Relaxed structures from a DFT study of Au on Al's site in Al2O3 (R-3c)

They can include metastable forms and reference structures, such as a clean host or a free molecule. Learned potentials proposed many of the starting structures, and made any amorphous part.

A periodic cell (Al75AuO114, charge -1, net moment 1 μB), relaxed in DD-r2SCAN (32.2% exact exchange):
190
Lattice="4.7188 10.8976 -4.2966 7.0782 -9.5354 -4.2966 -11.797 -1.3622 -4.2966" pbc="T T T"
O -0.726 -1.471 -11.829
O 1.638 0.111 -11.837
O -0.923 1.355 -11.832
Al 0.003 0 -10.998
Al 0.006 -2.719 -10.507
Al -2.362 1.358 -10.507
Al 2.352 1.354 -10.504
O -1.634 -5.339 -9.669
O -3.787 -4.084 -9.665
O 0.905 -4.107 -9.699
O -1.631 -2.832 -9.67
O 3.069 -2.832 -9.68
O -3.996 -1.255 -9.666
O 0.711 -1.24 -9.705
O 5.466 -1.246 -9.698
O -1.461 0 -9.676
O 3.292 -0.002 -9.704
O -3.99 1.256 -9.662
O 0.679 1.295 -9.746
O 5.445 1.258 -9.67
O -1.644 2.833 -9.666
O 3.077 2.83 -9.67
O 0.915 4.095 -9.67
O -1.632 5.333 -9.654
O -3.809 4.078 -9.648
Al -4.671 -5.469 -8.831
Al 0 -5.446 -8.831
Al -2.362 -1.364 -8.83
Al 7.077 -1.366 -8.831
Al 2.343 -1.334 -8.777
Al -4.722 2.724 -8.826
Al -0.001 2.732 -8.841
Al 4.714 2.725 -8.829
Al -2.36 6.809 -8.831
Al -4.715 -8.183 -8.355
Al -2.357 -4.082 -8.357
Al 2.359 -4.089 -8.371
Al -4.711 0.01 -8.355
Al -0.022 0.022 -8.397
Al 4.729 0.005 -8.375
Al 9.434 0 -8.352
Al 2.359 4.09 -8.356
Al -4.718 8.172 -8.369
Al -2.366 4.088 -8.347
O 1.619 0.064 -7.744
O 1.545 -2.662 -7.62
O 3.894 -1.397 -7.61
O -0.912 -9.534 -7.529
O -3.074 -8.283 -7.532
O -5.427 -6.718 -7.503
O -0.722 -6.702 -7.518
O -3.263 -5.451 -7.521
O 1.447 -5.455 -7.521
O -5.428 -4.209 -7.512
O -0.734 -4.206 -7.52
O 4.008 -4.22 -7.539
O -3.092 -2.613 -7.526
O 6.372 -2.619 -7.522
O -5.625 -1.359 -7.516
O -0.933 -1.351 -7.531
O 8.527 -1.362 -7.517
O -3.09 -0.106 -7.515
O 6.364 -0.107 -7.523
O -5.439 1.479 -7.515
O -0.741 1.487 -7.533
O 4.006 1.486 -7.529
O 8.71 1.468 -7.514
O -3.276 2.726 -7.512
O 6.165 2.724 -7.514
O 1.433 2.753 -7.525
O -5.441 3.978 -7.522
O -0.73 3.985 -7.519
O 3.998 3.987 -7.527
O 8.716 3.964 -7.513
O -7.802 5.563 -7.525
O -3.087 5.561 -7.521
O 1.631 5.562 -7.52
O -5.635 6.811 -7.535
O -0.918 6.812 -7.524
O -3.082 8.062 -7.534
Al -7.067 -6.833 -6.663
Al -2.357 -6.817 -6.682
Al 2.361 -6.815 -6.677
Al -4.721 -2.728 -6.68
Al -0.022 -2.72 -6.693
Al 4.729 -2.747 -6.686
Al 9.443 -2.72 -6.682
Al -7.07 1.375 -6.67
Al -2.364 1.366 -6.68
Al 2.344 1.359 -6.72
Al 7.076 1.361 -6.678
Al -4.722 5.457 -6.685
Al -0.008 5.455 -6.682
Al 4.718 5.45 -6.681
Al -2.367 9.533 -6.69
Al 2.353 -9.539 -6.207
Al -4.724 -5.454 -6.207
Al 0 -5.445 -6.208
Al 4.729 -5.446 -6.197
Al -7.081 -1.351 -6.205
Al -2.365 -1.363 -6.203
Al 7.077 -1.368 -6.209
Al -9.426 2.724 -6.21
Al -4.719 2.732 -6.206
Al -0.002 2.731 -6.217
Al 4.706 2.726 -6.2
Al -2.372 6.819 -6.202
Al 2.355 6.818 -6.209
Al 7.095 6.805 -6.202
Au 2.359 -1.367 -5.965
O 3.08 -8.085 -5.365
O 0.908 -6.815 -5.371
O 5.639 -6.82 -5.372
O -1.638 -5.565 -5.37
O 3.087 -5.62 -5.359
O 7.828 -5.58 -5.367
O -8.713 -3.974 -5.377
O -4.013 -3.982 -5.368
O 0.722 -3.972 -5.373
O 5.567 -4.038 -5.389
O -1.514 -2.765 -5.382
O -6.171 -2.723 -5.378
O -8.716 -1.474 -5.383
O -4.004 -1.473 -5.37
O 5.446 -1.481 -5.372
O -6.349 0.113 -5.36
O -1.675 0.13 -5.362
O -8.518 1.367 -5.367
O -3.82 1.371 -5.366
O 0.907 1.367 -5.384
O 5.656 1.379 -5.361
O -6.353 2.616 -5.367
O -1.641 2.619 -5.375
O 3.073 2.703 -5.38
O -3.995 4.195 -5.375
O 0.715 4.208 -5.372
O 5.441 4.202 -5.37
O -1.449 5.455 -5.374
O 3.276 5.471 -5.369
O 0.724 6.701 -5.372
O 5.447 6.705 -5.379
O 3.075 8.281 -5.365
O 0.911 9.534 -5.37
O 3.487 -3.061 -5.326
O 0.44 -1.47 -5.31
O 3.195 0.366 -5.316
Al 4.718 -8.176 -4.534
Al -2.383 -4.101 -4.536
Al 2.362 -4.146 -4.52
Al -9.434 0 -4.539
Al -4.721 0.001 -4.531
Al -0.042 0.046 -4.514
Al 4.759 0.006 -4.516
Al -2.359 4.088 -4.533
Al 2.355 4.12 -4.539
Al 4.717 8.174 -4.539
Al 2.362 -6.834 -4.057
Al 4.747 -2.791 -4.052
Al -4.726 -2.723 -4.058
Al -7.077 1.363 -4.054
Al -2.38 1.369 -4.059
Al 2.382 1.411 -4.054
Al -0.003 5.446 -4.059
Al 4.722 5.454 -4.059
Al -0.04 -2.721 -4.044
O 3.999 -1.262 -3.25
O 1.638 -5.352 -3.221
O -0.923 -4.089 -3.218
O 3.823 -4.125 -3.157
O -3.096 -2.835 -3.215
O 1.642 -2.837 -3.247
O -5.446 -1.249 -3.227
O -0.754 -1.248 -3.174
O -3.283 0.001 -3.219
O 1.444 0.007 -3.245
O -5.444 1.253 -3.217
O -0.734 1.258 -3.221
O 4.013 1.274 -3.178
O -3.084 2.828 -3.219
O 1.637 2.848 -3.22
O -0.905 4.072 -3.237
O 3.81 4.1 -3.213
O 1.638 5.344 -3.223
Al -2.377 -1.361 -2.372
Al 2.362 -1.362 -2.411
Al 0.003 2.725 -2.383
Al -0.009 -0.01 -1.907
O 0.916 -1.367 -1.085
O -1.645 -0.108 -1.065
O 0.725 1.462 -1.083

A periodic cell (Al75AuO114, charge -2), relaxed in DD-r2SCAN (32.2% exact exchange):
190
Lattice="4.7188 10.8976 -4.2966 7.0782 -9.5354 -4.2966 -11.797 -1.3622 -4.2966" pbc="T T T"
O -0.725 -1.47 -11.826
O 1.638 0.111 -11.836
O -0.918 1.355 -11.825
Al 0.008 -0.006 -10.983
Al 0.018 -2.717 -10.496
Al 2.356 1.342 -10.496
Al -2.355 1.357 -10.507
O -1.636 -5.34 -9.665
O -3.784 -4.084 -9.665
O 0.901 -4.13 -9.726
O -1.628 -2.835 -9.672
O 3.073 -2.848 -9.696
O -3.99 -1.256 -9.672
O 0.715 -1.239 -9.696
O 5.484 -1.241 -9.726
O -1.458 0.001 -9.676
O 3.288 -0.001 -9.696
O -3.979 1.262 -9.663
O 0.691 1.283 -9.726
O 5.448 1.261 -9.676
O -1.64 2.832 -9.664
O 3.077 2.827 -9.672
O -3.808 4.077 -9.655
O 0.912 4.086 -9.665
O -1.634 5.33 -9.657
Al -4.666 -5.468 -8.829
Al 0.003 -5.446 -8.832
Al -2.359 -1.364 -8.829
Al 7.073 -1.362 -8.832
Al -4.721 2.725 -8.83
Al 0.001 2.72 -8.832
Al 4.717 2.724 -8.829
Al -2.362 6.808 -8.833
Al 2.359 -1.363 -8.674
Al -4.715 -8.184 -8.354
Al 2.36 -4.091 -8.381
Al -4.705 0.011 -8.357
Al -0.005 0.001 -8.381
Al 4.722 0.003 -8.381
Al -4.719 8.173 -8.372
Al -2.35 -4.08 -8.35
Al 9.436 0.003 -8.35
Al -2.362 4.084 -8.35
Al 2.36 4.074 -8.35
O 1.552 -2.694 -7.667
O 3.916 -1.395 -7.667
O 1.609 0.002 -7.667
O -0.911 -9.536 -7.529
O -3.076 -8.287 -7.527
O -5.425 -6.721 -7.498
O -0.724 -6.706 -7.518
O -3.261 -5.455 -7.517
O 1.447 -5.464 -7.528
O -5.425 -4.211 -7.51
O -0.727 -4.207 -7.521
O 4.014 -4.224 -7.546
O -3.101 -2.618 -7.531
O 6.365 -2.613 -7.521
O -5.621 -1.355 -7.519
O -0.947 -1.365 -7.546
O 8.528 -1.361 -7.518
O -3.09 -0.108 -7.516
O 6.366 -0.102 -7.528
O -5.436 1.481 -7.516
O -0.737 1.478 -7.528
O 4.01 1.502 -7.546
O 8.712 1.471 -7.515
O -3.272 2.723 -7.515
O 1.439 2.732 -7.521
O 6.17 2.729 -7.516
O -5.435 3.976 -7.529
O -0.727 3.979 -7.518
O 4.001 3.994 -7.531
O 8.719 3.967 -7.516
O -7.802 5.566 -7.527
O -3.085 5.556 -7.529
O 1.625 5.551 -7.517
O -5.634 6.812 -7.539
O -0.92 6.806 -7.527
O -3.083 8.061 -7.539
Al -7.071 -6.829 -6.666
Al -2.357 -6.824 -6.677
Al 2.362 -6.812 -6.68
Al -4.722 -2.728 -6.68
Al 0.048 -2.702 -6.718
Al 4.674 -2.694 -6.718
Al 9.447 -2.715 -6.677
Al 2.355 1.308 -6.718
Al -7.067 1.378 -6.666
Al -2.362 1.359 -6.68
Al 7.077 1.365 -6.68
Al -4.719 5.459 -6.686
Al -0.013 5.452 -6.677
Al 4.716 5.452 -6.68
Al -2.369 9.53 -6.686
Al 2.352 -9.538 -6.21
Al -4.726 -5.46 -6.206
Al -0.008 -5.442 -6.212
Al 4.731 -5.428 -6.197
Al -7.082 -1.351 -6.209
Al -2.348 -1.384 -6.197
Al 7.075 -1.372 -6.212
Al -9.425 2.724 -6.206
Al -4.718 2.731 -6.21
Al 0.009 2.727 -6.212
Al 4.694 2.725 -6.197
Al -2.376 6.823 -6.2
Al 2.353 6.822 -6.206
Al 7.089 6.808 -6.209
Au 2.359 -1.362 -5.541
O 3.082 -8.084 -5.366
O 0.907 -6.815 -5.375
O 5.639 -6.816 -5.371
O -1.645 -5.579 -5.368
O 3.084 -5.618 -5.362
O 7.831 -5.58 -5.362
O -8.715 -3.975 -5.38
O -4.029 -3.993 -5.362
O 0.71 -3.983 -5.371
O 5.573 -4.042 -5.375
O 3.497 -3.081 -5.352
O -1.569 -2.807 -5.375
O -6.171 -2.721 -5.375
O -8.717 -1.473 -5.38
O -4.004 -1.476 -5.371
O 0.302 -1.489 -5.352
O 5.453 -1.48 -5.371
O -6.347 0.112 -5.359
O -1.69 0.137 -5.362
O 3.278 0.482 -5.352
O -8.518 1.368 -5.361
O -3.824 1.372 -5.366
O 0.914 1.376 -5.372
O 5.682 1.394 -5.362
O -6.353 2.612 -5.368
O -1.637 2.621 -5.375
O 3.072 2.761 -5.375
O -3.992 4.186 -5.379
O 0.709 4.214 -5.368
O 5.442 4.205 -5.371
O -1.45 5.456 -5.375
O 3.275 5.485 -5.362
O 0.722 6.702 -5.369
O 5.447 6.704 -5.375
O 3.073 8.285 -5.361
O 0.913 9.539 -5.368
Al 4.72 -8.172 -4.534
Al -2.403 -4.124 -4.533
Al 2.347 -4.137 -4.533
Al -9.435 -0.001 -4.536
Al -4.719 -0.002 -4.534
Al -0.038 0.035 -4.533
Al 4.767 0.014 -4.533
Al -2.359 4.088 -4.532
Al 2.349 4.142 -4.533
Al 4.717 8.176 -4.536
Al 2.362 -6.83 -4.06
Al 4.759 -2.796 -4.072
Al -4.73 -2.724 -4.057
Al -0.083 -2.724 -4.072
Al -7.076 1.361 -4.053
Al -2.377 1.369 -4.06
Al 2.4 1.433 -4.072
Al -0.011 5.454 -4.053
Al 4.725 5.457 -4.057
O 1.636 -5.353 -3.223
O -0.935 -4.095 -3.214
O 3.819 -4.12 -3.164
O 1.615 -2.85 -3.231
O -3.109 -2.839 -3.201
O 4.019 -1.263 -3.231
O -5.446 -1.246 -3.232
O -0.759 -1.249 -3.164
O -3.284 0 -3.219
O 1.442 0.025 -3.231
O -5.442 1.254 -3.218
O -0.736 1.259 -3.223
O 4.016 1.281 -3.164
O -3.081 2.826 -3.22
O 1.64 2.856 -3.214
O -0.902 4.073 -3.234
O 3.814 4.111 -3.201
O 1.635 5.352 -3.22
Al -2.379 -1.361 -2.37
Al 2.359 -1.363 -2.425
Al 0.004 2.724 -2.383
Al -0.009 -0.009 -1.913
O 0.915 -1.364 -1.084
O -1.644 -0.104 -1.062
O 0.722 1.465 -1.078

A periodic cell (Al75AuO114, net moment 2 μB), relaxed in r2SCAN:
190
Lattice="4.7594 10.9914 -4.332 7.1392 -9.6175 -4.332 -11.8986 -1.3739 -4.332" pbc="T T T"
O -0.735 -1.488 -11.907
O 1.648 0.114 -11.921
O -0.92 1.376 -11.918
Al -0.002 -0.001 -11.076
Al 0.005 -2.749 -10.585
Al -2.379 1.375 -10.587
Al 2.379 1.373 -10.599
O 3.106 -2.861 -9.752
O -4.023 -1.262 -9.754
O 0.729 -1.263 -9.754
O 5.488 -1.262 -9.752
O -1.457 -0.001 -9.752
O 3.302 0 -9.76
O 0.728 1.261 -9.76
O 5.488 1.263 -9.754
O -1.651 2.861 -9.752
O 3.107 2.859 -9.76
O 0.921 4.121 -9.754
O -1.647 -5.377 -9.741
O -3.836 -4.115 -9.74
O 0.922 -4.124 -9.743
O -1.647 -2.857 -9.747
O -4.025 1.263 -9.745
O -3.836 4.118 -9.744
O -1.653 5.385 -9.743
Al -4.767 -5.483 -8.894
Al 0.003 -5.494 -8.9
Al -2.377 -1.374 -8.907
Al 2.38 -1.373 -8.921
Al 7.136 -1.372 -8.907
Al -4.754 2.746 -8.902
Al 0 2.745 -8.921
Al 4.757 2.747 -8.921
Al -2.381 6.865 -8.9
Al -4.758 -8.232 -8.412
Al -2.378 -4.123 -8.421
Al 2.376 -4.122 -8.423
Al -4.75 0 -8.418
Al -0.002 0 -8.429
Al 4.759 -0.002 -8.429
Al 9.518 0.002 -8.421
Al -2.379 4.124 -8.423
Al 2.381 4.123 -8.429
Al -4.771 8.239 -8.412
O -0.924 -9.621 -7.589
O -3.106 -8.355 -7.589
O -5.495 -6.757 -7.57
O -0.729 -6.762 -7.586
O -3.301 -5.491 -7.575
O 1.458 -5.497 -7.58
O -5.492 -4.239 -7.577
O -0.728 -4.237 -7.581
O 4.02 -4.229 -7.579
O -3.097 -2.641 -7.579
O 1.643 -2.643 -7.586
O 6.409 -2.632 -7.583
O -5.626 -1.408 -7.589
O -0.92 -1.373 -7.583
O 3.841 -1.393 -7.608
O 8.594 -1.361 -7.579
O -3.105 -0.114 -7.583
O 1.654 -0.121 -7.607
O 6.407 -0.11 -7.583
O -5.461 1.497 -7.573
O -0.747 1.491 -7.608
O 4.035 1.493 -7.607
O 8.792 1.488 -7.581
O 1.448 2.748 -7.607
O 6.225 2.744 -7.586
O -3.293 2.754 -7.579
O -5.486 4.011 -7.579
O -0.731 4.019 -7.586
O 4.044 4.022 -7.608
O 8.79 4.011 -7.58
O -7.863 5.606 -7.577
O -3.11 5.606 -7.58
O 1.65 5.604 -7.583
O -5.68 6.863 -7.57
O -0.926 6.87 -7.581
O -3.113 8.133 -7.586
Al 2.379 1.373 -6.776
Al -7.141 -6.871 -6.737
Al -2.38 -6.868 -6.744
Al 2.379 -6.869 -6.737
Al -4.741 -2.764 -6.738
Al -0.008 -2.753 -6.739
Al 4.761 -2.747 -6.743
Al 9.523 -2.724 -6.738
Al -7.101 1.412 -6.713
Al -2.381 1.371 -6.743
Al 7.146 1.369 -6.739
Al -4.759 5.495 -6.737
Al -0.001 5.504 -6.739
Al 4.757 5.497 -6.743
Al -2.379 9.616 -6.744
Al 2.377 -9.613 -6.253
Al -4.763 -5.501 -6.253
Al 0 -5.498 -6.255
Al 4.744 -5.483 -6.254
Al -2.384 -1.38 -6.259
Al 2.372 -1.407 -6.285
Al 7.145 -1.375 -6.259
Al -4.742 2.754 -6.254
Al -0.025 2.77 -6.285
Al 4.791 2.757 -6.285
Al -2.382 6.87 -6.255
Al 2.376 6.875 -6.259
Al 7.135 6.85 -6.254
Al -7.104 -1.377 -6.232
Al -9.535 2.78 -6.232
O 3.207 0.051 -5.537
O 0.82 1.318 -5.537
O 3.111 2.751 -5.537
O 3.11 -8.131 -5.411
O 0.923 -6.872 -5.42
O 5.67 -6.865 -5.413
O -1.653 -5.608 -5.42
O 3.104 -5.608 -5.412
O 7.852 -5.588 -5.376
O -8.79 -4.023 -5.413
O -4.031 -4.016 -5.415
O 0.726 -4.017 -5.413
O 5.483 -4.009 -5.411
O -6.213 -2.756 -5.409
O -1.461 -2.756 -5.422
O 3.298 -2.757 -5.418
O -8.791 -1.487 -5.434
O -4.026 -1.492 -5.408
O 0.726 -1.498 -5.421
O 5.503 -1.5 -5.418
O -6.386 0.114 -5.376
O -1.671 0.105 -5.418
O -8.596 1.373 -5.434
O -3.834 1.377 -5.411
O 5.692 1.377 -5.421
O -6.401 2.643 -5.413
O -1.657 2.643 -5.418
O -4.029 4.236 -5.412
O 0.719 4.241 -5.421
O 5.497 4.234 -5.418
O -1.463 5.5 -5.413
O 3.306 5.515 -5.418
O 0.723 6.764 -5.422
O 5.489 6.753 -5.411
O 3.1 8.353 -5.408
O 0.917 9.62 -5.415
Al 4.756 -8.242 -4.568
Al -2.382 -4.126 -4.575
Al 2.375 -4.127 -4.57
Al -9.519 0 -4.589
Al -4.745 -0.001 -4.562
Al -0.04 -0.033 -4.576
Al 4.807 -0.018 -4.576
Al -2.382 4.127 -4.57
Al 2.371 4.172 -4.576
Al 4.75 8.23 -4.562
Al 2.381 -6.873 -4.091
Al -0.005 -2.757 -4.086
Al 4.754 -2.753 -4.092
Al -4.762 -2.75 -4.089
Al -7.131 1.366 -4.08
Al -2.382 1.38 -4.092
Al -0.006 5.503 -4.086
Al 4.765 5.493 -4.092
Au 2.379 1.373 -4.019
O -0.926 -4.125 -3.251
O -0.787 -1.294 -3.257
O 4.03 -1.259 -3.257
O -0.726 1.26 -3.256
O 3.833 4.119 -3.256
O 1.652 5.449 -3.257
O 1.651 -5.396 -3.247
O 3.837 -4.125 -3.247
O -3.119 -2.869 -3.247
O 1.647 -2.89 -3.241
O -5.485 -1.266 -3.244
O 1.328 -0.202 -3.194
O -3.305 0.005 -3.245
O -5.485 1.266 -3.238
O 4.269 1.251 -3.194
O -3.112 2.861 -3.247
O 1.54 3.072 -3.194
O -0.947 4.14 -3.241
Al -2.404 -1.383 -2.406
Al 2.393 -1.427 -2.381
Al -0.053 2.761 -2.381
Al -0.02 -0.03 -1.9
O -1.661 -0.112 -1.077
O 0.728 1.486 -1.102
O 0.912 -1.398 -1.044

A periodic cell (Al75AuO114, charge -1, net moment 1 μB), relaxed in r2SCAN:
190
Lattice="4.7594 10.9914 -4.332 7.1392 -9.6175 -4.332 -11.8986 -1.3739 -4.332" pbc="T T T"
O -0.732 -1.484 -11.927
O 1.653 0.112 -11.935
O -0.931 1.367 -11.929
Al 0.004 0 -11.09
Al 0.007 -2.742 -10.591
Al -2.382 1.369 -10.592
Al 2.372 1.366 -10.588
O 0.913 -4.144 -9.78
O 3.096 -2.858 -9.761
O 0.717 -1.251 -9.785
O 5.513 -1.257 -9.778
O -1.474 0 -9.755
O 3.32 -0.002 -9.782
O 0.685 1.305 -9.826
O -1.649 -5.384 -9.748
O -3.82 -4.119 -9.745
O -1.645 -2.857 -9.749
O -4.031 -1.266 -9.746
O -4.024 1.267 -9.741
O 5.492 1.27 -9.75
O -1.658 2.858 -9.745
O 3.103 2.855 -9.749
O -3.841 4.113 -9.728
O 0.923 4.129 -9.749
O -1.646 5.379 -9.733
Al -4.712 -5.516 -8.906
Al 0 -5.493 -8.906
Al -2.383 -1.376 -8.904
Al 7.138 -1.378 -8.906
Al -4.762 2.748 -8.901
Al 4.754 2.749 -8.903
Al -0.001 2.754 -8.916
Al -2.38 6.868 -8.906
Al 2.363 -1.347 -8.845
Al -0.023 0.021 -8.463
Al -4.756 -8.253 -8.421
Al -2.377 -4.117 -8.424
Al 2.382 -4.128 -8.441
Al -4.752 0.01 -8.422
Al 4.771 0.009 -8.443
Al 9.515 0 -8.418
Al -2.386 4.123 -8.414
Al 2.379 4.125 -8.422
Al -4.759 8.242 -8.437
O 1.631 0.059 -7.805
O 1.556 -2.689 -7.693
O 3.931 -1.41 -7.681
O -0.92 -9.616 -7.591
O -3.101 -8.354 -7.594
O -5.474 -6.776 -7.564
O -0.728 -6.76 -7.58
O -3.292 -5.498 -7.582
O 1.459 -5.503 -7.584
O 4.043 -4.257 -7.601
O -5.475 -4.245 -7.573
O -0.74 -4.242 -7.582
O -3.119 -2.636 -7.588
O 6.426 -2.641 -7.584
O -5.674 -1.371 -7.578
O -0.941 -1.364 -7.593
O 8.6 -1.373 -7.579
O -3.117 -0.107 -7.577
O 6.419 -0.107 -7.586
O -5.486 1.492 -7.577
O -0.747 1.499 -7.595
O 4.039 1.499 -7.591
O 8.785 1.48 -7.576
O -3.304 2.749 -7.574
O 6.218 2.748 -7.575
O 1.446 2.774 -7.587
O -5.488 4.012 -7.584
O -0.736 4.018 -7.581
O 4.033 4.022 -7.589
O 8.791 3.998 -7.574
O -7.869 5.611 -7.587
O -3.113 5.609 -7.583
O 1.645 5.61 -7.582
O -5.683 6.87 -7.598
O -0.926 6.871 -7.586
O -3.109 8.131 -7.597
Al -0.016 -2.743 -6.751
Al 2.362 1.363 -6.779
Al -7.128 -6.892 -6.72
Al -2.377 -6.876 -6.739
Al 2.381 -6.873 -6.734
Al -4.761 -2.752 -6.737
Al 4.766 -2.768 -6.743
Al 9.524 -2.743 -6.738
Al -7.13 1.387 -6.726
Al -2.384 1.378 -6.737
Al 7.136 1.373 -6.735
Al -4.763 5.505 -6.743
Al -0.008 5.502 -6.739
Al 4.759 5.497 -6.737
Al -2.388 9.615 -6.747
Al 2.373 -9.621 -6.256
Al -4.765 -5.501 -6.256
Al -0.001 -5.492 -6.257
Al -7.142 -1.362 -6.253
Al -2.385 -1.375 -6.252
Al 7.138 -1.38 -6.258
Al -9.507 2.747 -6.258
Al -4.76 2.755 -6.256
Al -0.001 2.755 -6.266
Al -2.392 6.878 -6.251
Al 2.375 6.877 -6.257
Al 7.156 6.864 -6.252
Al 4.77 -5.493 -6.245
Al 4.745 2.75 -6.249
Au 2.384 -1.38 -5.995
O 3.107 -8.155 -5.409
O 0.916 -6.874 -5.415
O 5.688 -6.878 -5.416
O 3.112 -5.668 -5.404
O -1.653 -5.613 -5.414
O 7.895 -5.628 -5.411
O 5.614 -4.073 -5.432
O -8.788 -4.008 -5.422
O -4.048 -4.016 -5.412
O 0.727 -4.006 -5.418
O 3.519 -3.09 -5.372
O -1.527 -2.788 -5.425
O -6.224 -2.746 -5.422
O -8.791 -1.486 -5.427
O -4.039 -1.485 -5.414
O 0.436 -1.484 -5.355
O 5.493 -1.494 -5.417
O -6.403 0.114 -5.404
O -1.689 0.132 -5.406
O 3.228 0.382 -5.361
O -8.591 1.379 -5.41
O -3.852 1.382 -5.41
O 0.916 1.38 -5.428
O 5.706 1.39 -5.405
O -6.408 2.638 -5.412
O -1.654 2.642 -5.419
O 3.1 2.729 -5.422
O -4.029 4.231 -5.419
O 0.721 4.245 -5.416
O 5.488 4.239 -5.414
O -1.462 5.502 -5.418
O 3.304 5.519 -5.413
O 0.73 6.759 -5.416
O 5.495 6.763 -5.423
O 3.101 8.353 -5.409
O 0.919 9.616 -5.414
Al 4.759 -8.246 -4.573
Al 2.379 -4.18 -4.561
Al -2.403 -4.136 -4.576
Al -9.515 0.001 -4.578
Al -4.762 0.001 -4.57
Al -0.04 0.049 -4.554
Al 4.802 0.004 -4.555
Al -2.378 4.123 -4.572
Al 2.375 4.157 -4.578
Al 4.757 8.245 -4.579
Al 2.383 -6.892 -4.089
Al 4.787 -2.815 -4.084
Al -4.767 -2.746 -4.089
Al -0.041 -2.745 -4.074
Al -7.138 1.375 -4.085
Al -2.4 1.381 -4.09
Al 2.403 1.425 -4.083
Al -0.003 5.493 -4.09
Al 4.763 5.501 -4.089
O 1.654 -2.862 -3.273
O -5.493 -1.26 -3.254
O 4.034 -1.272 -3.278
O 1.457 0.008 -3.273
O -0.913 4.107 -3.263
O 1.651 -5.398 -3.248
O 3.855 -4.161 -3.183
O -0.931 -4.124 -3.244
O -3.122 -2.859 -3.241
O -0.76 -1.259 -3.199
O -3.312 0 -3.246
O -5.49 1.264 -3.244
O -0.741 1.269 -3.248
O 4.048 1.285 -3.202
O -3.11 2.852 -3.246
O 1.651 2.873 -3.245
O 3.843 4.136 -3.238
O 1.652 5.391 -3.25
Al -2.397 -1.373 -2.394
Al 2.382 -1.374 -2.436
Al 0.003 2.749 -2.404
Al -0.009 -0.011 -1.92
O 0.924 -1.378 -1.095
O -1.659 -0.109 -1.074
O 0.731 1.475 -1.092
